Relaxed structures from a DFT study of these cases:
- interstitial O in RhSi (Pnma)
- off-center O on Si's site in RhSi (Pnma)
- off-center O on Rh's site in RhSi (Pnma)

They can include metastable forms and reference structures, such as a clean host or a free molecule. Learned potentials proposed many of the starting structures, and made any amorphous part.

A periodic cell (ORh96Si96), relaxed in r2SCAN:
193
Lattice="-11.0899 9.2842 0 11.0899 9.2842 0 0 -9.2842 -12.7443" pbc="T T T"
Si 1.746 -6.976 -12.373
Si -3.801 -3.881 -12.399
Si 1.765 -3.888 -12.384
Si -9.356 -0.774 -12.371
Si -3.771 -0.774 -12.366
Si 1.768 -0.774 -12.395
Si 7.291 -0.774 -12.369
Si -3.801 2.334 -12.399
Si 1.765 2.341 -12.384
Si 7.293 2.34 -12.364
Si -3.797 5.396 -12.364
Si 1.746 5.429 -12.373
Rh 0.026 -2.354 -11.481
Rh 5.558 -2.335 -11.471
Rh 0.026 0.807 -11.481
Rh 5.558 0.788 -11.471
Rh 0.002 6.962 -11.45
Rh 0.002 10.06 -11.45
Rh 0.019 -5.428 -11.448
Rh -5.538 -2.31 -11.44
Rh -5.538 0.763 -11.44
Rh -5.532 3.845 -11.448
Rh 0.019 3.881 -11.448
Rh 5.558 3.892 -11.448
Rh -2.759 -2.397 -10.891
Rh 2.794 -2.331 -10.869
Rh -2.759 0.85 -10.891
Rh 2.794 0.783 -10.869
Rh -2.752 -5.406 -10.828
Rh 2.787 -5.432 -10.841
Rh -8.314 0.771 -10.838
Rh 8.325 0.789 -10.844
Rh -2.752 3.858 -10.828
Rh 2.787 3.884 -10.841
Rh -2.765 6.948 -10.844
Rh 2.776 6.966 -10.838
Si -0.996 -0.774 -10.046
Si -1.009 -3.87 -9.921
Si -6.58 -0.774 -9.903
Si 4.535 -0.774 -9.947
Si -6.565 2.311 -9.911
Si -1.009 2.323 -9.921
Si 4.53 2.327 -9.929
Si 10.071 2.321 -9.914
Si -6.56 5.41 -9.929
Si -1.019 5.416 -9.914
Si 4.525 5.426 -9.911
Si -1.023 8.511 -9.919
Si 1.023 -5.411 -9.186
Si -4.524 -2.327 -9.21
Si 1.035 -2.322 -9.224
Si -4.524 0.78 -9.21
Si 1.035 0.774 -9.224
Si 6.562 0.776 -9.202
Si -4.523 3.858 -9.186
Si 1.023 3.864 -9.186
Si 6.566 3.879 -9.186
Si -4.528 6.961 -9.202
Si 1.012 6.963 -9.184
Si 1.012 10.058 -9.184
Rh -2.803 -0.774 -8.575
Rh 2.779 -0.774 -8.295
Rh -8.327 2.324 -8.26
Rh 2.764 2.311 -8.277
Rh 8.308 2.333 -8.265
Rh -8.326 5.426 -8.277
Rh -2.782 5.404 -8.265
Rh 2.763 5.413 -8.26
Rh -2.783 8.511 -8.272
Rh 2.74 8.511 -8.264
Rh -2.768 2.274 -8.231
Rh 8.322 5.463 -8.231
Rh -0.008 -3.844 -7.675
Rh -0.015 -0.774 -7.734
Rh 5.542 -0.774 -7.675
Rh -5.543 2.316 -7.664
Rh -0.008 2.296 -7.675
Rh 5.534 2.321 -7.671
Rh -5.556 5.416 -7.671
Rh -0.008 5.404 -7.656
Rh 5.546 5.421 -7.664
Rh -0.014 8.511 -7.651
Rh -0.008 11.617 -7.656
Rh -5.583 -0.774 -7.634
Si -1.731 -2.318 -6.674
Si -1.731 0.771 -6.674
Si 3.795 0.762 -6.747
Si -7.295 3.879 -6.739
Si -1.747 3.872 -6.74
Si 3.795 3.858 -6.739
Si 9.343 3.865 -6.74
Si -7.295 6.975 -6.747
Si -1.745 6.964 -6.744
Si 3.787 6.959 -6.734
Si -1.745 10.057 -6.744
Si 3.787 10.063 -6.734
O -2.718 -0.774 -6.537
Si 1.737 -0.774 -6.048
Si -3.778 2.335 -5.997
Si 1.751 2.298 -6.02
Si 7.3 2.306 -6.021
Si -9.339 5.439 -6.02
Si -3.79 5.431 -6.021
Si 1.756 5.397 -6
Si 7.311 5.401 -5.997
Si -3.785 8.511 -6.019
Si 1.763 8.511 -5.986
Si 1.756 11.624 -6
Si 6.967 8.511 -5.529
Rh 0.001 -2.3 -5.082
Rh 0.001 0.752 -5.082
Rh 0.013 3.845 -5.086
Rh 5.553 3.794 -5.077
Rh -5.537 3.943 -5.077
Rh 5.528 6.774 -5.065
Rh -5.532 6.981 -5.087
Rh 0.015 6.957 -5.08
Rh -5.532 10.04 -5.087
Rh 0.015 10.064 -5.08
Rh 5.528 10.247 -5.065
Rh 0.013 13.176 -5.086
Rh 2.776 0.749 -4.481
Rh 2.776 3.824 -4.476
Rh 8.332 3.834 -4.477
Rh -8.314 3.913 -4.476
Rh -2.758 3.903 -4.477
Rh 2.784 6.93 -4.475
Rh -8.314 6.988 -4.481
Rh -2.755 6.963 -4.483
Rh -2.755 10.058 -4.483
Rh 2.784 10.091 -4.475
Rh -2.792 0.906 -4.317
Rh 8.298 6.831 -4.317
Si -1.005 5.414 -3.553
Si -1.004 8.511 -3.556
Si 4.539 8.511 -3.607
Si -1.005 11.608 -3.553
Si -1.083 -0.774 -3.541
Si -1.016 2.339 -3.522
Si 4.511 2.279 -3.542
Si 4.501 5.325 -3.507
Si -6.578 5.458 -3.542
Si -6.57 8.511 -3.54
Si 4.501 11.696 -3.507
Si -1.016 14.682 -3.522
Si 1.005 0.76 -2.822
Si 6.564 3.828 -2.825
Si -4.526 3.909 -2.825
Si 1.016 3.851 -2.821
Si 6.52 6.913 -2.755
Si -10.085 6.977 -2.822
Si -4.515 6.979 -2.827
Si 1.029 6.958 -2.819
Si -4.515 10.043 -2.827
Si 1.029 10.063 -2.819
Si 6.52 10.108 -2.755
Si 1.016 13.17 -2.821
Rh 2.752 2.287 -1.891
Rh -2.786 5.419 -1.905
Rh 2.75 5.376 -1.891
Rh -8.338 8.511 -1.891
Rh -2.774 8.511 -1.906
Rh 2.77 8.511 -1.912
Rh 8.282 8.511 -1.867
Rh -2.786 11.602 -1.905
Rh 2.75 11.645 -1.891
Rh 2.752 14.734 -1.891
Rh -2.793 2.396 -1.847
Rh -2.793 14.626 -1.847
Rh -0.029 -0.774 -1.288
Rh -0.016 2.313 -1.284
Rh 5.518 5.34 -1.271
Rh -0.011 5.403 -1.293
Rh -5.566 5.457 -1.287
Rh -5.553 8.511 -1.281
Rh -0.005 8.511 -1.295
Rh 5.528 8.511 -1.303
Rh -5.566 11.564 -1.287
Rh -0.011 11.618 -1.293
Rh 5.518 11.682 -1.271
Rh -0.016 14.708 -1.284
Si 3.781 3.83 -0.351
Si -1.75 6.958 -0.377
Si 3.792 6.952 -0.389
Si -1.75 10.063 -0.377
Si 3.792 10.069 -0.389
Si 9.318 10.07 -0.366
Si 3.781 13.191 -0.351
Si -1.772 16.235 -0.366
Si -1.741 3.89 -0.342
Si -7.305 6.981 -0.347
Si -7.305 10.04 -0.347
Si -1.741 13.132 -0.342

A periodic cell (ORh96Si96), relaxed in r2SCAN:
193
Lattice="-11.0899 9.2842 0 11.0899 9.2842 0 0 -9.2842 -12.7443" pbc="T T T"
Si 1.759 -6.958 -12.381
Si -3.794 -3.858 -12.377
Si 1.759 -3.864 -12.373
Si -9.338 -0.774 -12.404
Si -3.804 -0.774 -12.392
Si 1.753 -0.774 -12.375
Si 7.309 -0.774 -12.377
Si -3.794 2.31 -12.377
Si 1.759 2.317 -12.373
Si 7.299 2.323 -12.366
Si -3.791 5.413 -12.366
Si 1.759 5.41 -12.381
Rh 0.011 -5.412 -11.455
Rh -5.535 -2.315 -11.465
Rh 0.019 -2.328 -11.474
Rh -5.535 0.768 -11.465
Rh 0.019 0.781 -11.474
Rh -5.532 3.858 -11.455
Rh 0.011 3.865 -11.455
Rh 5.558 3.879 -11.455
Rh 0.012 6.96 -11.464
Rh 0.012 10.061 -11.464
Rh 5.563 -2.318 -11.443
Rh 5.563 0.77 -11.443
Rh -8.307 0.762 -10.867
Rh 2.783 6.975 -10.867
Rh -2.762 -5.404 -10.849
Rh 2.784 -5.42 -10.847
Rh -2.758 -2.306 -10.845
Rh 2.798 -2.313 -10.835
Rh -2.758 0.759 -10.845
Rh 2.798 0.766 -10.835
Rh 8.33 0.776 -10.845
Rh -2.762 3.857 -10.849
Rh 2.784 3.872 -10.847
Rh -2.76 6.961 -10.845
Si -1.018 -0.774 -9.955
Si -1.02 -3.865 -9.93
Si -6.563 -0.774 -9.927
Si 4.539 -0.774 -9.906
Si -6.567 2.309 -9.93
Si -1.02 2.318 -9.93
Si 4.533 2.331 -9.928
Si 10.067 2.321 -9.931
Si -6.557 5.406 -9.928
Si -1.023 5.416 -9.931
Si 4.523 5.428 -9.93
Si -1.025 8.511 -9.932
Si 1.006 -5.432 -9.2
Si -4.52 -2.31 -9.2
Si 1.04 -2.348 -9.223
Si -4.52 0.763 -9.2
Si 1.04 0.8 -9.223
Si 6.564 0.78 -9.183
Si -4.526 3.849 -9.205
Si 1.006 3.884 -9.2
Si 6.564 3.887 -9.205
Si -4.526 6.957 -9.183
Si 1.016 6.974 -9.212
Si 1.016 10.047 -9.212
Rh -8.331 2.29 -8.279
Rh -2.791 2.332 -8.278
Rh 8.305 2.324 -8.271
Rh 2.757 2.364 -8.276
Rh -8.333 5.373 -8.276
Rh -2.785 5.413 -8.271
Rh 2.759 5.447 -8.279
Rh 8.299 5.405 -8.278
Rh -2.784 8.511 -8.268
Rh 2.76 8.511 -8.278
Rh -2.778 -0.774 -8.23
Rh 2.784 -0.774 -8.215
Rh -0.004 -0.774 -7.841
Rh -0.027 -3.854 -7.662
Rh -5.552 -0.774 -7.659
Rh 5.543 -0.774 -7.657
Rh -5.554 2.299 -7.665
Rh -0.027 2.307 -7.662
Rh 5.541 2.364 -7.666
Rh -5.549 5.373 -7.666
Rh -0.013 5.439 -7.676
Rh 5.536 5.438 -7.665
Rh -0.015 8.511 -7.669
Rh -0.013 11.582 -7.676
Si 3.836 0.863 -6.769
Si -7.254 6.874 -6.769
Si -1.779 -2.379 -6.728
Si -1.779 0.832 -6.728
Si -7.284 3.82 -6.743
Si -1.752 3.877 -6.742
Si 3.806 3.917 -6.743
Si 9.338 3.859 -6.742
Si -1.762 6.967 -6.741
Si 3.802 6.978 -6.737
Si 3.802 10.043 -6.737
Si -1.762 10.054 -6.741
Si -3.779 -0.774 -5.997
Si -3.79 2.327 -6.001
Si 7.301 2.321 -6.013
Si 1.761 2.416 -6.04
Si -9.329 5.321 -6.04
Si -3.789 5.416 -6.013
Si 7.3 5.41 -6.001
Si 1.753 5.453 -6.029
Si -3.805 8.511 -6.001
Si 1.748 8.511 -6.019
Si 1.753 11.568 -6.029
Si 2.224 -0.774 -5.863
O 0.587 -0.774 -5.845
Rh -5.524 3.833 -5.082
Rh 0.018 3.917 -5.079
Rh 5.565 3.903 -5.082
Rh -5.534 6.926 -5.083
Rh 0.007 6.952 -5.09
Rh 5.563 6.974 -5.077
Rh 5.563 10.047 -5.077
Rh -5.534 10.095 -5.083
Rh 0.007 10.069 -5.09
Rh 0.018 13.104 -5.079
Rh 0.015 -2.619 -5.004
Rh 0.015 1.072 -5.004
Rh -2.753 0.773 -4.477
Rh -8.294 3.787 -4.479
Rh 8.327 3.845 -4.466
Rh -2.763 3.892 -4.466
Rh 2.796 3.949 -4.479
Rh -2.767 6.969 -4.474
Rh 2.786 6.98 -4.476
Rh 8.337 6.964 -4.477
Rh 2.786 10.042 -4.476
Rh -2.767 10.052 -4.474
Rh 2.801 0.961 -4.447
Rh -8.289 6.776 -4.447
Si -1.018 -0.774 -3.561
Si -6.593 8.511 -3.598
Si -1.025 8.511 -3.554
Si -1.059 2.415 -3.492
Si 4.555 2.375 -3.535
Si -6.535 5.362 -3.535
Si -1.032 5.443 -3.533
Si 4.538 5.442 -3.535
Si 4.534 8.511 -3.538
Si -1.032 11.578 -3.533
Si 4.538 11.579 -3.535
Si -1.059 14.606 -3.492
Si 1.021 0.806 -2.791
Si -4.524 3.86 -2.811
Si 1.039 3.904 -2.809
Si 6.566 3.877 -2.811
Si -10.069 6.931 -2.791
Si -4.541 6.965 -2.826
Si 1.022 6.974 -2.824
Si 6.577 6.97 -2.814
Si 1.022 10.047 -2.824
Si -4.541 10.056 -2.826
Si 6.577 10.051 -2.814
Si 1.039 13.117 -2.809
Rh -2.795 2.34 -1.881
Rh 2.767 2.366 -1.889
Rh -2.79 5.432 -1.888
Rh 2.766 5.443 -1.887
Rh -8.34 8.511 -1.948
Rh -2.795 8.511 -1.899
Rh 2.763 8.511 -1.889
Rh 8.312 8.511 -1.896
Rh -2.79 11.589 -1.888
Rh 2.766 11.578 -1.887
Rh -2.795 14.681 -1.881
Rh 2.767 14.655 -1.889
Rh -0.007 -0.774 -1.301
Rh -0.014 2.361 -1.281
Rh -5.555 5.411 -1.289
Rh -0.012 5.436 -1.289
Rh 5.535 5.429 -1.279
Rh -5.572 8.511 -1.304
Rh -0.015 8.511 -1.291
Rh 5.539 8.511 -1.279
Rh -5.555 11.61 -1.289
Rh -0.012 11.585 -1.289
Rh 5.535 11.593 -1.279
Rh -0.014 14.66 -1.281
Si -1.76 3.889 -0.354
Si 3.794 3.885 -0.355
Si -7.305 6.959 -0.388
Si -1.759 6.973 -0.364
Si -1.759 10.048 -0.364
Si -7.305 10.062 -0.388
Si 9.337 10.064 -0.369
Si -1.76 13.132 -0.354
Si 3.794 13.136 -0.355
Si -1.753 16.241 -0.369
Si 3.801 6.973 -0.349
Si 3.801 10.048 -0.349

A periodic cell (ORh96Si95), relaxed in r2SCAN:
192
Lattice="-11.0899 9.2842 0 11.0899 9.2842 0 0 -9.2842 -12.7443" pbc="T T T"
Si 7.338 -0.899 -12.468
Si -3.751 5.541 -12.468
Si 1.755 -6.979 -12.378
Si -3.781 -3.884 -12.367
Si 1.743 -3.867 -12.372
Si -9.366 -0.795 -12.415
Si -3.781 -0.758 -12.367
Si 1.743 -0.775 -12.372
Si 1.755 2.337 -12.378
Si 7.296 2.279 -12.38
Si -3.794 2.363 -12.38
Si 1.724 5.437 -12.415
Rh 0.008 -5.452 -11.455
Rh -5.517 -2.321 -11.463
Rh 0.001 -2.321 -11.455
Rh -5.533 0.791 -11.462
Rh 0.008 0.81 -11.455
Rh 0.009 3.928 -11.471
Rh 5.557 3.851 -11.462
Rh 0.009 9.999 -11.471
Rh 5.567 -2.321 -11.41
Rh 5.56 0.733 -11.447
Rh -5.53 3.909 -11.447
Rh 0.022 6.963 -11.36
Rh -2.762 -5.473 -10.859
Rh -2.759 -2.321 -10.851
Rh -8.306 0.746 -10.862
Rh 8.323 0.671 -10.893
Rh -2.762 0.831 -10.859
Rh 2.784 3.897 -10.862
Rh -2.767 3.971 -10.893
Rh 2.805 6.963 -10.863
Rh 2.779 -5.416 -10.849
Rh 2.769 -2.321 -10.833
Rh 2.779 0.774 -10.849
Rh -2.75 6.963 -10.629
Si -1.021 -3.885 -9.941
Si -6.553 -0.773 -9.936
Si -1.021 -0.758 -9.941
Si 4.509 -0.775 -9.904
Si -6.568 2.333 -9.942
Si 4.522 2.309 -9.942
Si 10.067 2.279 -9.938
Si -1.023 2.363 -9.938
Si -6.581 5.418 -9.904
Si -1.027 5.411 -9.879
Si 4.537 5.415 -9.936
Si -1.027 8.515 -9.879
Si 1.01 -5.429 -9.2
Si -4.519 -2.321 -9.197
Si 1.001 -2.321 -9.191
Si -4.526 0.784 -9.207
Si 1.01 0.787 -9.2
Si 6.556 0.763 -9.205
Si -4.534 3.879 -9.205
Si 1.025 3.88 -9.202
Si 6.564 3.858 -9.207
Si 1.042 6.963 -9.198
Si 1.025 10.046 -9.202
Si -4.544 6.963 -9.112
Rh 2.751 -0.769 -8.259
Rh -2.782 -0.748 -8.287
Rh -8.332 2.317 -8.278
Rh -2.791 2.347 -8.287
Rh 2.757 2.325 -8.278
Rh 8.299 2.295 -8.287
Rh -8.339 5.411 -8.259
Rh 2.768 5.415 -8.276
Rh 8.307 5.39 -8.287
Rh 2.768 8.511 -8.276
Rh -2.791 5.372 -8.225
Rh -2.791 8.554 -8.225
Rh -0.016 -3.886 -7.673
Rh -5.551 -0.765 -7.674
Rh -0.016 -0.756 -7.673
Rh -5.563 2.321 -7.672
Rh -0.014 2.341 -7.667
Rh 5.527 2.321 -7.672
Rh -0.008 5.425 -7.657
Rh 5.539 5.407 -7.674
Rh -0.008 8.501 -7.657
Rh -0.014 11.585 -7.667
Rh 5.523 -0.755 -7.641
Rh -5.567 5.398 -7.641
Si -1.757 -2.321 -6.769
Si -1.746 0.79 -6.753
Si 9.344 3.852 -6.753
Si 3.784 0.782 -6.734
Si -7.306 3.86 -6.734
Si -1.745 3.862 -6.716
Si 3.794 3.87 -6.74
Si -7.307 6.963 -6.726
Si -1.764 6.963 -6.726
Si 3.799 6.963 -6.745
Si -1.745 10.064 -6.716
Si 3.794 10.056 -6.74
Si -3.783 -0.763 -6.022
Si 1.748 -0.772 -6.003
Si -3.804 2.334 -6.026
Si 1.754 2.329 -6.014
Si 7.286 2.308 -6.026
Si -9.341 5.414 -6.003
Si -3.793 5.409 -5.984
Si 1.761 5.42 -6.01
Si 7.307 5.405 -6.022
Si -3.793 8.517 -5.984
Si 1.761 8.506 -6.01
Si 1.754 11.598 -6.014
Rh 0.013 -2.321 -5.113
Rh 0.018 0.789 -5.088
Rh -5.531 3.858 -5.078
Rh 0.019 3.877 -5.076
Rh 5.559 3.874 -5.083
Rh -5.534 6.963 -5.073
Rh 0.01 6.963 -5.076
Rh 5.561 6.963 -5.094
Rh 0.019 10.049 -5.076
Rh -5.531 10.068 -5.078
Rh 5.559 10.052 -5.083
Rh 0.018 13.138 -5.088
Rh -2.754 0.82 -4.515
Rh 2.794 0.784 -4.479
Rh -2.756 3.85 -4.463
Rh 8.336 3.822 -4.515
Rh -8.296 3.858 -4.479
Rh 2.788 3.872 -4.477
Rh -8.312 6.963 -4.472
Rh -2.763 6.963 -4.457
Rh 2.784 6.963 -4.477
Rh 8.338 6.963 -4.509
Rh -2.756 10.077 -4.463
Rh 2.788 10.055 -4.477
Si -1.013 -0.792 -3.585
Si 4.519 5.424 -3.554
Si 4.519 8.502 -3.554
Si -1.013 14.718 -3.585
Si -1.01 2.327 -3.544
Si 4.529 2.331 -3.547
Si -6.557 5.415 -3.547
Si -1.02 5.417 -3.544
Si -6.557 8.511 -3.547
Si -1.02 8.51 -3.544
Si -1.01 11.599 -3.544
Si 4.529 11.595 -3.547
Si 6.581 6.963 -2.855
Si 1.043 0.79 -2.836
Si -4.528 3.85 -2.812
Si 1.025 3.873 -2.816
Si 6.573 3.878 -2.838
Si -10.106 6.963 -2.791
Si -4.524 6.963 -2.804
Si 1.014 6.963 -2.816
Si 6.573 10.049 -2.838
Si -4.528 10.076 -2.812
Si 1.025 10.053 -2.816
Si 1.043 13.136 -2.836
Rh 8.264 8.566 -2.03
Rh -2.826 14.644 -2.03
Rh -2.781 2.299 -1.888
Rh 2.764 2.331 -1.895
Rh -2.781 5.396 -1.888
Rh 2.754 5.427 -1.893
Rh -8.315 8.501 -1.903
Rh -2.781 8.531 -1.888
Rh 2.754 8.499 -1.893
Rh -2.781 11.627 -1.888
Rh 2.764 11.596 -1.895
Rh 2.775 14.71 -1.903
Rh -0.012 -0.664 -1.363
Rh -0.012 14.59 -1.363
Rh -0.012 2.322 -1.291
Rh -5.544 5.402 -1.286
Rh -0.015 5.408 -1.284
Rh 5.525 5.441 -1.293
Rh -5.544 8.524 -1.286
Rh -0.015 8.519 -1.284
Rh 5.525 8.485 -1.293
Rh -5.556 11.642 -1.287
Rh -0.012 11.604 -1.291
Rh 5.534 11.569 -1.287
Si -1.754 3.848 -0.361
Si 3.791 3.884 -0.358
Si -7.283 6.963 -0.373
Si -1.761 6.963 -0.366
Si 3.791 10.042 -0.358
Si 9.332 9.989 -0.389
Si -7.296 10.054 -0.375
Si -1.754 10.079 -0.361
Si -1.758 13.222 -0.389
Si 3.794 13.157 -0.375
Si 3.791 6.963 -0.338
O -2.69 16.247 -0.024

A periodic cell (ORh95Si96), relaxed in r2SCAN:
192
Lattice="-11.0899 9.2842 0 11.0899 9.2842 0 0 -9.2842 -12.7443" pbc="T T T"
Si 1.755 -6.981 -12.386
Si -3.781 -3.874 -12.384
Si 1.747 -3.876 -12.367
Si -9.337 -0.781 -12.388
Si -3.781 -0.768 -12.384
Si 1.747 -0.766 -12.367
Si 7.286 -0.786 -12.381
Si -3.795 2.335 -12.392
Si 1.755 2.338 -12.386
Si 7.295 2.308 -12.392
Si -3.803 5.428 -12.381
Si 1.753 5.423 -12.388
Rh 0.015 -5.45 -11.466
Rh 0.015 -2.321 -11.46
Rh 0.015 0.808 -11.466
Rh 0.013 3.882 -11.452
Rh 0.013 10.045 -11.452
Rh -5.527 -2.321 -11.447
Rh 5.553 -2.321 -11.446
Rh -5.529 0.764 -11.449
Rh 5.557 0.788 -11.45
Rh -5.533 3.855 -11.45
Rh 5.561 3.878 -11.449
Rh 0.009 6.963 -11.449
Rh -2.757 -5.443 -10.87
Rh 2.789 -5.436 -10.851
Rh -2.75 -2.321 -10.872
Rh -2.757 0.801 -10.87
Rh 2.789 0.794 -10.851
Rh 8.329 0.769 -10.853
Rh -2.761 3.874 -10.853
Rh 2.785 -2.321 -10.844
Rh -8.304 0.761 -10.847
Rh 2.786 3.881 -10.847
Rh -2.765 6.963 -10.842
Rh 2.785 6.963 -10.845
Si -1.002 -3.883 -9.944
Si -6.561 -0.782 -9.908
Si -1.002 -0.759 -9.944
Si 4.533 -0.765 -9.923
Si -6.56 2.304 -9.916
Si -1.025 2.331 -9.918
Si 4.53 2.338 -9.916
Si 10.065 2.311 -9.918
Si -6.557 5.407 -9.923
Si -1.023 5.419 -9.917
Si 4.529 5.424 -9.908
Si -1.023 8.507 -9.917
Si 1.031 -5.441 -9.213
Si -4.497 -2.321 -9.19
Si 1.027 -2.321 -9.191
Si -4.519 0.741 -9.188
Si 1.031 0.799 -9.213
Si 6.564 0.795 -9.189
Si -4.526 3.847 -9.189
Si 1.017 3.87 -9.191
Si 6.571 3.901 -9.188
Si -4.53 6.963 -9.184
Si 1.014 6.963 -9.188
Si 1.017 10.056 -9.191
Rh -2.757 -0.78 -8.32
Rh 2.775 -0.758 -8.272
Rh -8.328 2.305 -8.264
Rh -2.787 2.284 -8.262
Rh 2.762 2.337 -8.264
Rh 8.303 2.358 -8.262
Rh -8.315 5.4 -8.272
Rh -2.786 5.398 -8.267
Rh 2.756 5.412 -8.267
Rh 8.333 5.422 -8.32
Rh -2.786 8.528 -8.267
Rh 2.756 8.514 -8.267
Rh 0.024 -3.913 -7.672
Rh 5.541 -0.757 -7.665
Rh 0.024 -0.729 -7.672
Rh -5.555 2.286 -7.655
Rh -0.018 2.32 -7.661
Rh 5.534 2.356 -7.655
Rh -5.549 5.399 -7.665
Rh -0.019 5.41 -7.66
Rh -0.019 8.516 -7.66
Rh -0.018 11.607 -7.661
Rh -5.552 -0.804 -7.636
Rh 5.538 5.446 -7.636
Si -1.57 -2.321 -6.862
Si -1.784 0.722 -6.718
Si 3.803 0.79 -6.738
Si -7.287 3.853 -6.738
Si -1.76 3.853 -6.737
Si 3.789 3.883 -6.722
Si 9.306 3.92 -6.718
Si -7.276 6.963 -6.744
Si -1.766 6.963 -6.744
Si 3.74 6.963 -6.729
Si 3.789 10.043 -6.722
Si -1.76 10.074 -6.737
Si 1.797 -0.776 -6.017
Si -3.794 2.308 -6.001
Si 1.744 2.311 -6.003
Si 7.296 2.334 -6.001
Si -9.292 5.418 -6.017
Si -3.791 5.411 -6.007
Si 1.729 5.415 -5.995
Si -3.791 8.515 -6.007
Si 1.729 8.511 -5.995
Si 1.744 11.615 -6.003
Si -3.827 -0.873 -5.91
Si 7.263 5.515 -5.91
O 8.257 6.963 -5.673
Rh 0.131 -2.321 -5.092
Rh 0.008 0.725 -5.084
Rh -5.53 3.85 -5.08
Rh 0.002 3.846 -5.081
Rh 5.547 3.894 -5.063
Rh -5.504 6.963 -5.089
Rh -0.027 6.963 -5.079
Rh 5.547 10.032 -5.063
Rh -5.53 10.077 -5.08
Rh 0.002 10.081 -5.081
Rh 0.008 13.201 -5.084
Rh 5.433 6.963 -5.047
Rh -2.773 0.771 -4.483
Rh 2.79 0.772 -4.476
Rh -8.3 3.87 -4.476
Rh -2.762 3.865 -4.478
Rh 2.769 3.864 -4.467
Rh 8.317 3.871 -4.483
Rh -8.229 6.963 -4.465
Rh -2.764 6.963 -4.476
Rh 2.696 6.963 -4.455
Rh -2.762 10.061 -4.478
Rh 2.769 10.063 -4.467
Si -1.073 -0.854 -3.598
Si -1.02 2.29 -3.561
Si -1.025 5.406 -3.551
Si -1.025 8.52 -3.551
Si -1.02 11.637 -3.561
Si -1.073 14.78 -3.598
Si 4.524 2.333 -3.547
Si -6.543 5.413 -3.549
Si 4.483 5.426 -3.527
Si -6.543 8.513 -3.549
Si 4.483 8.5 -3.527
Si 4.524 11.594 -3.547
Si 6.587 6.963 -2.895
Si 1.006 0.735 -2.838
Si 1.002 3.848 -2.817
Si -4.521 3.851 -2.818
Si 6.556 3.909 -2.824
Si -10.045 6.963 -2.846
Si -4.515 6.963 -2.818
Si 0.979 6.963 -2.801
Si 6.556 10.017 -2.824
Si -4.521 10.076 -2.818
Si 1.002 10.078 -2.817
Si 1.006 13.191 -2.838
Rh -2.788 2.273 -1.903
Rh 2.754 2.307 -1.895
Rh -2.785 5.394 -1.897
Rh 2.737 5.406 -1.879
Rh -8.323 8.512 -1.893
Rh -2.785 8.532 -1.897
Rh 2.737 8.521 -1.879
Rh 8.289 8.478 -1.948
Rh 2.754 11.62 -1.895
Rh -2.788 11.653 -1.903
Rh -2.801 14.733 -1.948
Rh 2.767 14.699 -1.893
Rh -0.019 -0.799 -1.292
Rh -0.017 2.274 -1.298
Rh -5.552 5.41 -1.29
Rh -0.022 5.394 -1.284
Rh 5.519 5.439 -1.276
Rh -5.552 8.516 -1.29
Rh -0.022 8.532 -1.284
Rh 5.519 8.487 -1.276
Rh -5.56 11.624 -1.291
Rh 5.53 11.587 -1.291
Rh -0.017 11.652 -1.298
Rh -0.019 14.725 -1.292
Si -1.755 3.841 -0.38
Si 3.788 3.867 -0.366
Si -7.288 6.963 -0.362
Si -1.755 6.963 -0.382
Si 3.778 6.963 -0.357
Si 9.342 10.028 -0.367
Si -7.291 10.056 -0.361
Si -1.755 10.086 -0.38
Si 3.788 10.059 -0.366
Si -1.748 13.183 -0.367
Si 3.799 13.155 -0.361
Si -1.765 16.247 -0.364
